Relaxed point defects in CuGaTeSe (I212121)

Each is one defect in a periodic cell, named by the atoms that it adds and removes. Nearby atoms may have rearranged, and its site needn't be the most stable one. Unless it was free, the lattice is the bulk crystal's, which may come from another functional.

Sb in place of one Te atom (Cu32Ga32SbSe32Te31, charge -1), relaxed in r2SCAN+rVV10:
128
Lattice="-11.5778 0 11.4838 11.5778 0 11.4838 0 11.632 11.4838" pbc="T T T"
Te -1.352 0.002 2.869
Ga -2.894 1.451 4.384
Cu -0.001 4.359 4.461
Se 1.446 0.009 5.723
Se -1.452 2.905 5.745
Ga 0.011 1.433 7.081
Te -1.536 -0.001 8.606
Te -4.258 2.915 8.614
Te 1.531 2.907 8.601
Te -1.537 5.811 8.608
Ga -5.802 4.361 10.14
Ga 0.001 4.356 10.125
Ga 5.79 4.362 10.124
Ga 0.011 10.196 10.146
Cu -8.697 1.447 10.207
Cu -2.888 1.46 10.188
Cu 2.895 1.453 10.185
Cu 8.681 1.454 10.194
Cu -2.899 7.269 10.193
Cu 2.896 7.27 10.191
Se 1.449 -0.001 11.476
Se -7.238 2.903 11.479
Se -1.449 2.911 11.483
Se 4.338 2.907 11.477
Se -4.337 5.811 11.485
Se 1.449 5.814 11.474
Se -1.452 8.724 11.474
Cu -5.798 1.445 12.757
Cu -0.001 1.452 12.771
Cu 5.788 1.456 12.772
Ga 2.898 4.367 12.845
Cu 0.006 7.276 12.761
Ga -2.886 4.366 12.868
Te -1.362 0.004 14.349
Te -4.44 2.898 14.332
Te 1.355 2.901 14.349
Te -7.147 5.811 14.345
Te 1.355 8.722 14.329
Sb -7.022 0.002 14.361
Te 4.431 0.004 14.351
Te -10.227 2.899 14.368
Te 7.144 2.904 14.351
Te -1.339 5.836 14.351
Te 4.431 5.824 14.355
Te -4.435 8.715 14.35
Ga -8.611 1.383 15.787
Ga -2.908 1.455 15.866
Ga 2.892 1.454 15.871
Cu -5.793 4.346 15.933
Cu 0.002 4.367 15.935
Cu 5.785 4.365 15.937
Ga -8.68 7.262 15.864
Ga -2.891 7.268 15.871
Ga 2.878 7.292 15.858
Ga 8.693 7.26 15.86
Cu -5.792 10.175 15.935
Cu 0.01 10.172 15.935
Cu 5.792 10.179 15.949
Se -7.253 2.913 17.222
Se -1.447 2.91 17.216
Se 4.342 2.905 17.225
Se -10.132 5.815 17.225
Se -4.344 5.807 17.213
Se 1.451 5.815 17.223
Se 7.238 5.813 17.222
Se -7.238 8.72 17.223
Se -1.449 8.725 17.224
Se 4.347 8.724 17.221
Se -4.346 11.629 17.223
Cu -8.684 4.362 18.517
Cu -2.897 4.359 18.516
Cu 2.893 4.36 18.519
Cu 8.68 4.361 18.519
Cu -2.895 10.178 18.517
Cu 2.888 10.184 18.499
Ga 5.784 1.446 18.595
Ga -5.8 1.468 18.558
Ga -0.006 1.454 18.587
Ga -5.786 7.262 18.585
Ga 0 7.268 18.583
Ga 5.775 7.266 18.577
Te -4.256 2.905 20.092
Te 1.537 2.909 20.094
Te -7.328 5.81 20.091
Te -1.539 5.809 20.092
Te 4.252 5.81 20.094
Te -10.043 8.73 20.099
Te -4.256 8.728 20.09
Te 1.541 8.73 20.088
Te 7.32 8.721 20.09
Te -7.328 11.622 20.106
Te 4.252 11.628 20.081
Ga -0.001 4.361 21.614
Ga -5.801 10.155 21.635
Ga -0.003 10.175 21.605
Ga 5.785 10.181 21.603
Cu -2.898 7.271 21.675
Cu 2.891 7.271 21.675
Se -4.327 11.626 22.945
Se -1.452 2.905 22.964
Se -4.343 5.818 22.966
Se 1.451 5.814 22.963
Se -7.252 8.715 22.97
Se -1.447 8.72 22.965
Se 4.34 8.723 22.962
Se -10.134 11.621 22.979
Se 7.234 11.631 22.965
Cu 0.008 1.457 24.258
Ga 2.878 4.337 24.337
Ga -2.894 4.361 24.324
Cu -5.789 7.28 24.255
Cu 0.003 7.268 24.256
Cu 5.786 7.265 24.256
Ga -2.906 10.173 24.328
Ga 2.893 10.177 24.326
Ga 8.686 10.176 24.33
Ga -8.606 10.253 24.411
Te -1.347 5.81 25.832
Te 1.357 8.719 25.834
Te -4.427 8.708 25.85
Cu -0.003 10.181 27.417
Se -1.445 8.722 28.705
Se -4.324 11.63 28.724
Se 1.446 11.629 28.708
Cu -2.885 10.172 30.008
Cu 2.897 10.178 30.005
Ga 0.004 7.274 30.071
Te -1.537 11.624 31.581

Sb in place of one Te atom (Cu32Ga32SbSe32Te31, atomic moments summing to 0.7 μB), relaxed in r2SCAN+rVV10:
128
Lattice="-11.5778 0 11.4838 11.5778 0 11.4838 0 11.632 11.4838" pbc="T T T"
Te -1.356 0.011 2.865
Ga 2.972 1.363 4.384
Ga -2.899 1.456 4.384
Cu 0.001 4.355 4.443
Se -4.347 0 5.737
Se 1.427 0.002 5.744
Se -1.455 2.914 5.739
Ga 0.001 1.449 7.096
Te -1.544 0 8.604
Te 4.246 0 8.604
Te -4.261 2.913 8.609
Te 1.53 2.913 8.61
Te -1.547 5.812 8.611
Ga -5.797 4.358 10.139
Ga -0.005 4.36 10.133
Ga 5.784 4.366 10.128
Ga 0.007 10.19 10.142
Cu -8.701 1.448 10.196
Cu -2.884 1.468 10.182
Cu 2.89 1.456 10.193
Cu 8.679 1.456 10.195
Cu -2.902 7.271 10.198
Cu 2.881 7.266 10.186
Se 1.444 0 11.481
Se 7.232 0.004 11.483
Se -7.244 2.891 11.483
Se -1.449 2.91 11.486
Se 4.337 2.908 11.481
Se -4.344 5.814 11.487
Se 1.443 5.816 11.477
Se -1.454 8.727 11.476
Cu -5.761 1.454 12.742
Cu -0.004 1.452 12.776
Cu 5.784 1.457 12.776
Ga 2.892 4.364 12.846
Cu 0.001 7.278 12.764
Ga -2.879 4.375 12.86
Sb -7.028 0.03 14.332
Te -4.431 2.916 14.339
Te -7.149 5.816 14.349
Te 1.348 8.729 14.328
Te -1.363 0.001 14.352
Te 4.429 0.004 14.352
Te -10.203 2.872 14.374
Te 1.349 2.904 14.351
Te 7.137 2.909 14.352
Te -1.341 5.838 14.354
Te 4.428 5.821 14.354
Te -4.437 8.72 14.351
Ga -2.9 1.464 15.862
Ga 2.889 1.454 15.87
Cu -5.797 4.355 15.937
Cu 0 4.369 15.938
Cu 5.779 4.365 15.938
Ga -8.684 7.268 15.868
Ga -2.896 7.271 15.874
Ga 2.873 7.287 15.852
Ga 8.679 7.267 15.882
Cu -5.793 10.178 15.936
Cu 0.002 10.179 15.931
Cu 5.815 10.177 15.952
Se -4.338 0.019 17.24
Se -7.25 2.925 17.236
Se -1.448 2.912 17.22
Se 4.338 2.906 17.224
Se -10.138 5.813 17.22
Se -4.346 5.809 17.216
Se 1.45 5.819 17.224
Se 7.227 5.815 17.225
Se -7.24 8.723 17.224
Se -1.448 8.729 17.221
Se 4.335 8.737 17.216
Cu -8.694 4.369 18.525
Cu -2.898 4.363 18.514
Cu 2.892 4.364 18.515
Cu 8.676 4.363 18.521
Cu -2.897 10.179 18.512
Cu 2.883 10.186 18.511
Ga 5.781 1.447 18.59
Ga -5.806 1.486 18.591
Ga -0.005 1.453 18.585
Ga -5.79 7.264 18.583
Ga -0.002 7.272 18.582
Ga 5.779 7.272 18.59
Te -4.249 2.918 20.102
Te 1.537 2.912 20.091
Te -7.331 5.814 20.092
Te -1.541 5.811 20.09
Te 4.246 5.81 20.094
Te -10.048 8.731 20.091
Te -4.253 8.728 20.086
Te 1.538 8.726 20.096
Te 7.32 8.728 20.095
Te -7.334 11.623 20.1
Ga -0.002 4.363 21.613
Ga -5.805 10.153 21.622
Ga -0.006 10.18 21.608
Ga 5.782 10.185 21.614
Cu -2.898 7.271 21.671
Cu 2.892 7.271 21.677
Se -4.32 11.627 22.927
Se -1.449 2.905 22.964
Se -4.339 5.818 22.964
Se 1.452 5.812 22.966
Se -7.257 8.709 22.956
Se -1.45 8.716 22.965
Se 4.338 8.724 22.964
Se -10.129 11.624 22.981
Cu -5.803 7.267 24.242
Cu 0.01 1.464 24.257
Ga 2.882 4.345 24.342
Ga -2.899 4.356 24.325
Cu 0.004 7.268 24.253
Cu 5.785 7.271 24.259
Ga -2.896 10.186 24.316
Ga 2.891 10.177 24.329
Ga 8.682 10.181 24.331
Ga -8.615 10.228 24.399
Te -1.354 5.821 25.827
Te -4.446 8.715 25.814
Te 1.351 8.719 25.836
Cu -0.004 10.18 27.42
Se -1.455 8.728 28.706
Se 1.443 11.63 28.707
Cu -2.899 10.178 30.008
Cu 2.892 10.179 30.001
Ga -0.006 7.269 30.074
Te -1.542 11.63 31.579

P in place of one Te atom (Cu12Ga12PSe12Te11, charge +1), loosely relaxed in r2SCAN+rVV10:
48
Lattice="-2.8944 -8.724 -5.7419 2.8944 -8.724 5.7419 -11.5778 0 0" pbc="T T T"
Se -12.415 -8.493 -5.16
Ga -5.821 -10.099 -4.381
Cu -8.87 -7.39 -4.396
Cu -2.761 -7.211 -4.367
Ga -11.261 -10.521 -4.162
P -10.56 -8.455 -3.465
Te -1.539 -11.738 -2.883
Te -7.397 -11.571 -2.935
Te -4.208 -8.717 -2.889
Te -7.413 -5.904 -2.918
Te -1.542 -5.664 -2.793
Ga -11.553 -7.388 -1.582
Ga -5.798 -12.971 -1.403
Ga -5.781 -7.267 -1.402
Ga -11.605 -13.169 -1.337
Cu -2.863 -10.194 -1.314
Cu -8.705 -4.419 -1.309
Cu -2.969 -4.289 -1.215
Cu -8.543 -10.292 -1.12
Se -1.415 -8.722 -0.076
Se -10.151 -5.934 -0.113
Se -1.433 -14.621 0.033
Se -7.175 -14.386 0.007
Se -10.179 -11.611 -0.032
Se -4.313 -11.609 -0.004
Se -7.232 -8.705 -0.006
Se -4.331 -5.867 0.001
Se -7.155 -3.078 -0.042
Se -1.476 -2.905 0.083
Cu -0.074 -10.194 1.249
Cu 0.038 -4.467 1.21
Ga -2.94 -13.159 1.338
Cu -5.776 -10.164 1.29
Ga -8.707 -7.275 1.339
Ga -2.865 -7.308 1.337
Cu -5.763 -4.486 1.329
Ga -8.693 -13.008 1.359
Te -1.411 -11.658 2.842
Te 1.249 -8.688 2.834
Te -7.122 -11.572 2.934
Te -4.435 -8.704 2.889
Te -7.145 -5.902 2.927
Te -1.391 -5.779 2.851
Ga -8.919 -10.271 4.27
Ga -2.914 -10.199 4.373
Cu -5.689 -7.215 4.548
Cu -0.072 -7.235 4.459
Se -1.51 -8.715 5.731

P in place of one Te atom (Cu32Ga32PSe32Te31, charge -1), relaxed in r2SCAN+rVV10:
128
Lattice="-11.5778 0 11.4838 11.5778 0 11.4838 0 11.632 11.4838" pbc="T T T"
Te -1.341 0.01 2.863
Ga -2.886 1.451 4.38
Cu 0.017 4.349 4.449
Se -4.34 0 5.737
Se 1.484 0.002 5.682
Se -1.441 2.902 5.739
Ga 0.044 1.43 7.057
Te -7.326 0.002 8.623
Te -1.527 0.013 8.602
Te -4.255 2.916 8.614
Te 1.547 2.911 8.591
Te -1.533 5.812 8.607
Ga 0.007 4.354 10.121
Ga 5.787 4.365 10.12
Cu -2.914 1.443 10.208
Cu -8.685 1.463 10.219
Cu 2.895 1.454 10.184
Cu 8.685 1.457 10.185
Ga -5.804 4.35 10.15
Cu -2.894 7.276 10.191
Cu 2.917 7.3 10.224
Ga 0.041 10.206 10.169
Se -10.093 0.004 11.533
Se -4.376 0.02 11.516
Se 1.447 0.003 11.477
Se 7.238 0.003 11.479
Se -7.225 2.884 11.525
Se -1.45 2.905 11.477
Se 4.339 2.907 11.477
Se -4.338 5.817 11.481
Se 1.454 5.817 11.475
Se -1.444 8.732 11.477
Cu -0.005 1.452 12.774
Cu 5.791 1.459 12.772
Ga 2.899 4.367 12.846
Cu 0.02 7.289 12.773
Ga -2.91 4.345 12.857
Cu -5.973 1.283 12.961
Te 4.431 0.008 14.35
Te -4.472 2.865 14.322
Te 1.353 2.904 14.349
Te -7.148 5.819 14.347
Te -1.353 5.828 14.34
Te -4.428 8.721 14.35
Te 1.394 8.755 14.322
P -7.142 0.003 14.36
Te -1.367 0.008 14.353
Te -10.184 2.878 14.375
Te 7.149 2.906 14.35
Te 4.43 5.828 14.353
Ga -8.526 1.286 15.671
Ga -2.924 1.456 15.865
Ga 2.891 1.457 15.871
Cu -5.792 4.344 15.931
Cu -0.008 4.367 15.932
Cu 5.788 4.368 15.933
Ga -8.679 7.269 15.866
Ga -2.891 7.268 15.872
Ga 2.876 7.296 15.863
Ga 8.668 7.29 15.858
Cu -5.789 10.181 15.933
Cu 0.018 10.169 15.927
Se 1.445 0.002 17.226
Se -7.252 2.855 17.164
Se -1.457 2.908 17.217
Se 4.343 2.911 17.223
Se -10.126 5.818 17.223
Se -4.349 5.812 17.215
Se 1.445 5.816 17.219
Se 7.238 5.818 17.221
Se -7.237 8.73 17.224
Se -1.446 8.73 17.22
Se 4.356 8.75 17.178
Ga -5.796 1.46 18.547
Cu -8.656 4.34 18.48
Cu -2.899 4.365 18.517
Cu 2.892 4.366 18.518
Cu 8.686 4.359 18.516
Cu -2.888 10.183 18.521
Cu 2.897 10.181 18.488
Ga -0.006 1.46 18.589
Ga 5.787 1.451 18.591
Ga -5.787 7.272 18.588
Ga -0.001 7.271 18.582
Ga 5.774 7.287 18.562
Te -4.26 2.906 20.084
Te 1.54 2.914 20.098
Te -7.337 5.815 20.09
Te -1.542 5.815 20.093
Te 4.255 5.814 20.092
Te -10.033 8.734 20.107
Te -4.257 8.74 20.097
Te 1.542 8.736 20.083
Te 7.324 8.73 20.085
Te 4.252 11.629 20.077
Ga -0.002 4.367 21.613
Ga -5.797 10.174 21.646
Ga -0.007 10.179 21.605
Ga 5.785 10.186 21.602
Cu -2.901 7.277 21.678
Cu 2.89 7.274 21.672
Se -1.452 2.91 22.962
Se -4.347 5.823 22.967
Se 1.446 5.822 22.965
Se -1.456 8.73 22.969
Se 4.34 8.726 22.961
Se -7.249 8.778 23.02
Cu 0.02 1.475 24.257
Ga 2.878 4.343 24.331
Ga -2.892 4.368 24.324
Cu -5.788 7.294 24.26
Cu -0.005 7.274 24.261
Cu 5.79 7.273 24.257
Ga -2.92 10.184 24.331
Ga 2.892 10.179 24.325
Ga 8.692 10.184 24.33
Ga -8.519 10.351 24.522
Te -1.355 5.819 25.843
Te 1.353 8.726 25.837
Te -4.466 8.758 25.857
Cu -5.964 10.354 27.242
Cu -0.007 10.187 27.421
Se -1.448 8.728 28.709
Se -4.375 11.613 28.669
Cu -2.906 10.197 29.986
Cu 2.897 10.185 30.009
Ga 0.009 7.279 30.074
Te -1.526 11.619 31.583

Bi in place of one Se atom (BiCu32Ga32Se31Te32, charge -1), relaxed in r2SCAN+rVV10:
128
Lattice="-11.5778 0 11.4838 11.5778 0 11.4838 0 11.632 11.4838" pbc="T T T"
Ga -2.904 1.429 4.389
Ga 2.916 1.428 4.376
Cu -0.032 4.393 4.49
Se -1.457 2.899 5.739
Ga 0.002 1.456 7.099
Te -4.26 2.91 8.612
Te 1.535 2.914 8.613
Te -1.54 5.808 8.604
Ga -0.002 4.371 10.131
Ga 5.775 4.368 10.117
Ga -0.01 10.199 10.15
Cu 8.678 1.431 10.173
Cu -2.894 1.457 10.194
Cu 2.894 1.453 10.192
Ga -5.749 4.388 10.157
Cu -2.903 7.264 10.182
Cu 2.891 7.291 10.194
Bi -10.132 0.296 11.485
Se -7.182 2.931 11.492
Se -1.446 2.908 11.484
Se 4.338 2.908 11.48
Se -4.315 5.842 11.5
Se 1.449 5.825 11.483
Se -1.479 8.692 11.462
Cu -5.786 1.425 12.799
Cu 0 1.453 12.777
Cu 5.787 1.455 12.775
Ga 2.895 4.37 12.844
Cu 0.009 7.298 12.776
Ga -2.878 4.373 12.857
Cu 11.397 1.651 12.95
Te -4.424 2.904 14.346
Te -1.359 0.001 14.354
Te 4.428 0.006 14.354
Te 1.357 2.905 14.351
Te 7.149 2.901 14.352
Te -10.206 2.963 14.428
Te -7.139 5.821 14.35
Te -1.338 5.834 14.356
Te 4.435 5.813 14.36
Te -4.427 8.731 14.363
Te 1.394 8.721 14.357
Te -1.362 11.624 14.385
Ga -2.896 1.457 15.875
Ga 2.889 1.455 15.877
Cu -5.788 4.357 15.935
Cu -0.002 4.363 15.937
Cu 5.791 4.357 15.938
Ga -8.684 7.261 15.872
Ga -2.893 7.269 15.87
Ga 2.878 7.268 15.866
Ga 8.688 7.263 15.869
Cu -5.797 10.18 15.942
Cu 0.024 10.161 15.939
Cu 5.815 10.151 15.971
Se -4.343 0.007 17.223
Se -7.237 2.906 17.226
Se -1.445 2.907 17.221
Se 4.35 2.9 17.226
Se -10.126 5.811 17.226
Se -4.342 5.81 17.221
Se 1.446 5.814 17.222
Se 7.236 5.809 17.225
Se -7.24 8.719 17.222
Se -1.441 8.721 17.223
Se 4.342 8.709 17.23
Se -4.342 11.62 17.225
Se 1.449 11.63 17.229
Cu -8.681 4.359 18.518
Cu -2.894 4.358 18.517
Cu 2.927 4.392 18.484
Cu 8.681 4.356 18.518
Cu -2.885 10.179 18.511
Cu 2.895 10.171 18.517
Ga -0.025 1.428 18.6
Ga 5.798 1.432 18.583
Ga -5.789 1.455 18.58
Ga -5.787 7.268 18.584
Ga 0.001 7.262 18.582
Ga 5.783 7.261 18.589
Te 1.523 2.969 20.022
Te -4.26 2.913 20.095
Te -7.338 5.82 20.088
Te -1.543 5.815 20.095
Te 4.263 5.801 20.107
Te -10.072 8.718 20.09
Te -4.252 8.735 20.083
Te 1.54 8.718 20.096
Te 7.322 8.721 20.088
Te -7.318 11.611 20.059
Te -1.535 11.628 20.094
Te 4.252 11.624 20.092
Cu 3.073 1.639 21.497
Ga -0.007 4.353 21.612
Ga -5.805 10.161 21.623
Ga 0.002 10.173 21.609
Ga 5.792 10.176 21.612
Cu -2.897 7.28 21.669
Cu 2.893 7.261 21.682
Se -4.361 5.837 22.945
Se -1.518 2.946 22.956
Se 1.448 5.801 22.967
Se -7.2 8.687 22.979
Se -1.445 8.719 22.966
Se 4.34 8.719 22.966
Se -4.339 11.627 22.959
Se 1.448 11.629 22.965
Se 7.234 11.627 22.973
Ga 2.901 4.35 24.33
Ga -2.939 4.394 24.312
Cu -5.777 7.259 24.274
Cu 0.001 7.259 24.257
Cu 5.795 7.281 24.269
Ga -8.668 10.198 24.299
Ga -2.898 10.176 24.328
Ga 2.894 10.173 24.331
Ga 8.704 10.163 24.316
Te -1.368 5.81 25.827
Te -4.427 8.713 25.842
Te 1.355 8.711 25.833
Te -7.103 11.598 25.885
Cu -0.001 10.172 27.419
Se -1.445 8.71 28.702
Se 1.443 11.628 28.705
Cu -2.919 10.15 29.966
Cu 2.87 10.155 30
Ga 0.018 7.265 30.071
Te -1.585 11.593 31.533

Bi in place of one Se atom (BiCu32Ga32Se31Te32, atomic moments summing to 0.7 μB), relaxed in r2SCAN+rVV10:
128
Lattice="-11.5778 0 11.4838 11.5778 0 11.4838 0 11.632 11.4838" pbc="T T T"
Ga -2.894 1.445 4.385
Ga 2.929 1.416 4.396
Cu -0.023 4.382 4.477
Se -1.449 2.898 5.738
Ga 0.004 1.451 7.107
Te -4.249 2.908 8.615
Te 1.539 2.911 8.613
Te -1.538 5.8 8.6
Ga -5.738 4.405 10.137
Ga 0.001 4.364 10.132
Ga 5.773 4.366 10.119
Ga -0.064 10.182 10.149
Cu 8.666 1.432 10.163
Cu -2.892 1.451 10.199
Cu 2.895 1.451 10.193
Cu -2.909 7.251 10.17
Cu 2.889 7.287 10.195
Bi -10.113 0.279 11.476
Se -1.445 2.905 11.483
Se 4.339 2.905 11.479
Se -7.16 2.961 11.509
Se -4.318 5.838 11.501
Se 1.45 5.82 11.482
Se -1.489 8.671 11.466
Cu -5.779 1.431 12.803
Cu 5.786 1.449 12.77
Cu 0.001 1.451 12.776
Ga 2.895 4.364 12.844
Cu 0.011 7.286 12.776
Ga -2.877 4.367 12.855
Te -1.352 11.61 14.346
Te -1.356 0.004 14.357
Te 4.43 0.001 14.351
Te -4.424 2.911 14.353
Te 1.355 2.902 14.352
Te 7.143 2.892 14.351
Te -10.171 2.955 14.406
Te -7.132 5.832 14.362
Te -1.34 5.83 14.356
Te 4.439 5.807 14.36
Te -4.428 8.733 14.363
Te 1.39 8.71 14.361
Ga 2.89 1.45 15.87
Ga -2.896 1.457 15.875
Cu -5.786 4.359 15.94
Cu 0 4.361 15.937
Cu 5.792 4.353 15.941
Ga -8.686 7.272 15.874
Ga -2.891 7.269 15.868
Ga 2.892 7.262 15.874
Ga 8.688 7.262 15.872
Cu -5.796 10.181 15.942
Cu 0.02 10.163 15.929
Cu 5.821 10.148 15.974
Se -4.342 0.01 17.224
Se -7.236 2.909 17.227
Se -1.444 2.908 17.221
Se 4.348 2.897 17.224
Se -10.126 5.809 17.222
Se -4.342 5.815 17.223
Se 1.445 5.815 17.221
Se 7.236 5.808 17.223
Se -7.24 8.728 17.229
Se -1.444 8.729 17.217
Se 4.343 8.714 17.23
Se -4.342 11.626 17.225
Se 1.443 11.627 17.225
Cu -8.681 4.36 18.518
Cu -2.894 4.36 18.513
Cu 2.928 4.392 18.482
Cu 8.682 4.354 18.513
Cu -2.887 10.178 18.514
Cu 2.895 10.175 18.514
Ga -0.029 1.421 18.588
Ga 5.791 1.449 18.592
Ga -5.789 1.454 18.582
Ga -5.79 7.27 18.587
Ga 0.004 7.274 18.578
Ga 5.785 7.263 18.584
Te 1.502 2.979 20.02
Te -4.263 2.921 20.089
Te -7.341 5.824 20.09
Te -1.551 5.831 20.083
Te 4.259 5.806 20.103
Te -10.08 8.726 20.106
Te -4.26 8.743 20.088
Te 1.541 8.725 20.093
Te 7.323 8.718 20.085
Te -7.333 11.604 20.095
Te -1.536 11.625 20.096
Te 4.25 11.625 20.089
Cu 3.092 1.708 21.493
Ga -0.01 4.393 21.602
Ga -5.798 10.155 21.646
Ga 0.001 10.174 21.612
Ga 5.788 10.174 21.604
Cu -2.901 7.286 21.671
Cu 2.897 7.271 21.677
Se -1.524 2.962 22.921
Se -4.354 5.831 22.946
Se 1.448 5.822 22.964
Se -7.207 8.68 22.991
Se -1.448 8.721 22.966
Se 4.343 8.721 22.964
Se -4.339 11.628 22.968
Se 1.448 11.629 22.966
Se 7.233 11.627 22.962
Ga -2.943 4.394 24.33
Ga 2.913 4.391 24.324
Cu -5.771 7.251 24.277
Cu -0.001 7.27 24.259
Cu 5.796 7.283 24.266
Ga -8.645 10.178 24.337
Ga -2.892 10.176 24.334
Ga 2.894 10.173 24.328
Ga 8.685 10.153 24.298
Cu -0.207 1.713 24.435
Te -1.362 5.811 25.824
Te -4.425 8.71 25.842
Te 1.352 8.716 25.836
Te -7.09 11.603 25.89
Cu -0.001 10.177 27.422
Se -1.445 8.713 28.7
Se 1.447 11.626 28.708
Cu -2.924 10.147 29.961
Cu 2.871 10.157 30.01
Ga 0.007 7.266 30.068
Te -1.596 11.596 31.527

Bi in place of one Se atom (BiCu32Ga32Se31Te32, charge +1), relaxed in r2SCAN+rVV10:
128
Lattice="-11.5778 0 11.4838 11.5778 0 11.4838 0 11.632 11.4838" pbc="T T T"
Ga 2.933 1.414 4.408
Ga -2.891 1.451 4.393
Cu -0.017 4.378 4.467
Se -1.444 2.904 5.738
Ga 0.008 1.453 7.114
Te -4.248 2.908 8.62
Te 1.545 2.915 8.615
Te -1.535 5.797 8.599
Ga -5.739 4.414 10.14
Ga 0.001 4.362 10.138
Ga 5.773 4.366 10.125
Cu 2.896 1.449 10.192
Cu 8.661 1.433 10.151
Cu -2.893 1.451 10.201
Cu -2.906 7.249 10.166
Cu 2.889 7.281 10.189
Ga -0.073 10.189 10.161
Se -4.336 0 11.493
Se 1.449 0.003 11.482
Bi -10.088 0.273 11.473
Se -1.447 2.903 11.486
Se 4.339 2.903 11.478
Se -7.16 2.966 11.51
Se -4.315 5.845 11.5
Se 1.451 5.819 11.483
Se -1.488 8.669 11.469
Cu -5.777 1.434 12.803
Cu 5.788 1.448 12.765
Cu 0 1.451 12.777
Ga 2.895 4.36 12.846
Cu 0.008 7.278 12.775
Ga -2.879 4.368 12.856
Te 4.433 0.005 14.349
Te 7.142 2.886 14.348
Te -1.342 11.617 14.323
Te -1.353 0.005 14.361
Te -10.162 2.947 14.39
Te -4.423 2.911 14.356
Te 1.353 2.902 14.354
Te -7.127 5.841 14.362
Te -1.343 5.828 14.359
Te 4.442 5.805 14.36
Te -4.427 8.739 14.364
Te 1.376 8.694 14.373
Ga 2.888 1.448 15.872
Ga -2.895 1.456 15.88
Cu 5.792 4.348 15.94
Cu -5.786 4.362 15.937
Cu -0.002 4.359 15.938
Ga -8.686 7.28 15.873
Ga -2.892 7.273 15.872
Ga 2.894 7.258 15.886
Ga 8.689 7.26 15.879
Cu -5.793 10.186 15.94
Cu 0.008 10.17 15.918
Cu 5.823 10.145 15.971
Se -4.343 0.007 17.224
Se -7.234 2.914 17.228
Se -1.443 2.908 17.225
Se 4.347 2.897 17.223
Se -10.123 5.808 17.218
Se -4.345 5.818 17.222
Se 1.44 5.815 17.222
Se 7.235 5.803 17.222
Se -7.238 8.739 17.228
Se -1.446 8.738 17.216
Se 4.343 8.718 17.23
Se -4.346 11.628 17.228
Se 1.436 11.625 17.22
Cu -8.681 4.361 18.516
Cu -2.893 4.364 18.508
Cu 2.933 4.401 18.473
Cu 8.68 4.352 18.515
Cu -2.888 10.186 18.51
Cu 2.892 10.179 18.511
Ga -0.026 1.423 18.591
Ga -5.789 1.453 18.583
Ga 5.782 1.456 18.603
Ga -5.79 7.275 18.589
Ga 0.004 7.282 18.578
Ga 5.783 7.265 18.585
Te 1.509 2.99 20.007
Te -4.263 2.93 20.083
Te -7.342 5.824 20.088
Te -1.557 5.837 20.079
Te 4.257 5.809 20.103
Te -10.078 8.733 20.11
Te 1.541 8.731 20.092
Te 7.325 8.714 20.082
Te -4.263 8.756 20.088
Te -7.343 11.599 20.117
Te -1.538 11.628 20.096
Te 4.248 11.624 20.087
Cu 3.085 1.723 21.498
Ga -0.004 4.405 21.594
Ga 0.001 10.179 21.616
Ga 5.787 10.171 21.602
Cu -2.904 7.293 21.666
Cu 2.898 7.279 21.674
Ga -5.797 10.155 21.669
Se -1.513 2.954 22.9
Se -4.348 5.836 22.946
Se 1.449 5.834 22.96
Se -7.226 8.681 22.998
Se -1.45 8.724 22.964
Se 4.343 8.723 22.963
Se 7.234 11.629 22.954
Ga -2.937 4.392 24.334
Ga 2.918 4.409 24.319
Cu -5.775 7.251 24.273
Cu 0.001 7.279 24.256
Cu 5.799 7.291 24.265
Ga -2.888 10.177 24.34
Ga 2.895 10.178 24.326
Ga 8.681 10.156 24.293
Cu -0.202 1.725 24.42
Ga -8.658 10.17 24.378
Te -1.355 5.815 25.818
Te -4.426 8.704 25.84
Te 1.353 8.722 25.834
Te -7.084 11.609 25.892
Cu 0.003 10.179 27.422
Se -1.443 8.715 28.698
Se 1.449 11.623 28.713
Cu -2.925 10.143 29.959
Cu 2.878 10.159 30.014
Ga 0.004 7.267 30.069
Te -1.598 11.593 31.524

V in place of one Ga atom (Cu12Ga11Se12Te12V, charge +2), loosely relaxed in r2SCAN+rVV10:
48
Lattice="-2.8944 -8.724 -5.7419 2.8944 -8.724 5.7419 -11.5778 0 0" pbc="T T T"
Se -7.24 -8.711 -5.731
Cu -8.714 -7.27 -4.451
Cu -2.852 -7.238 -4.479
Ga -11.61 -10.194 -4.381
Ga -5.757 -10.147 -4.377
Te -7.317 -11.611 -2.883
Te -10.042 -8.757 -2.878
Te -4.21 -8.685 -2.877
Te -7.355 -5.817 -2.866
Te -1.532 -5.791 -2.866
Te -1.581 -11.65 -2.844
Ga -11.576 -13.09 -1.368
Ga -5.815 -7.281 -1.383
Ga -11.54 -7.248 -1.385
Ga -5.804 -13.064 -1.345
Cu -8.686 -10.177 -1.29
Cu -2.892 -10.147 -1.264
Cu -8.691 -4.353 -1.289
Cu -2.911 -4.395 -1.233
Se -7.233 -14.543 -0.01
Se -1.454 -14.538 -0.016
Se -10.125 -11.641 -0.018
Se -4.331 -11.643 0.005
Se -7.234 -8.731 -0.007
Se -1.409 -8.735 0.028
Se -10.116 -5.819 -0.002
Se -7.254 -2.905 -0.008
Se -1.448 -2.914 0.019
Se -4.335 -5.856 0.075
Cu 0.021 -10.237 1.317
Cu -5.765 -10.146 1.279
V -2.888 -7.326 1.252
Cu 0 -4.399 1.293
Cu -5.794 -4.311 1.286
Ga -2.905 -13.112 1.363
Ga -8.66 -13.047 1.363
Ga -8.678 -7.278 1.354
Te -4.363 -8.676 2.835
Te -1.445 -5.896 2.798
Te -7.134 -5.811 2.844
Te -1.362 -11.671 2.895
Te -7.11 -11.589 2.872
Te 1.342 -8.722 2.864
Ga -8.697 -10.183 4.382
Ga -2.873 -10.192 4.418
Cu -5.805 -7.257 4.456
Cu -0.004 -7.263 4.458
Se -7.223 -8.736 5.721
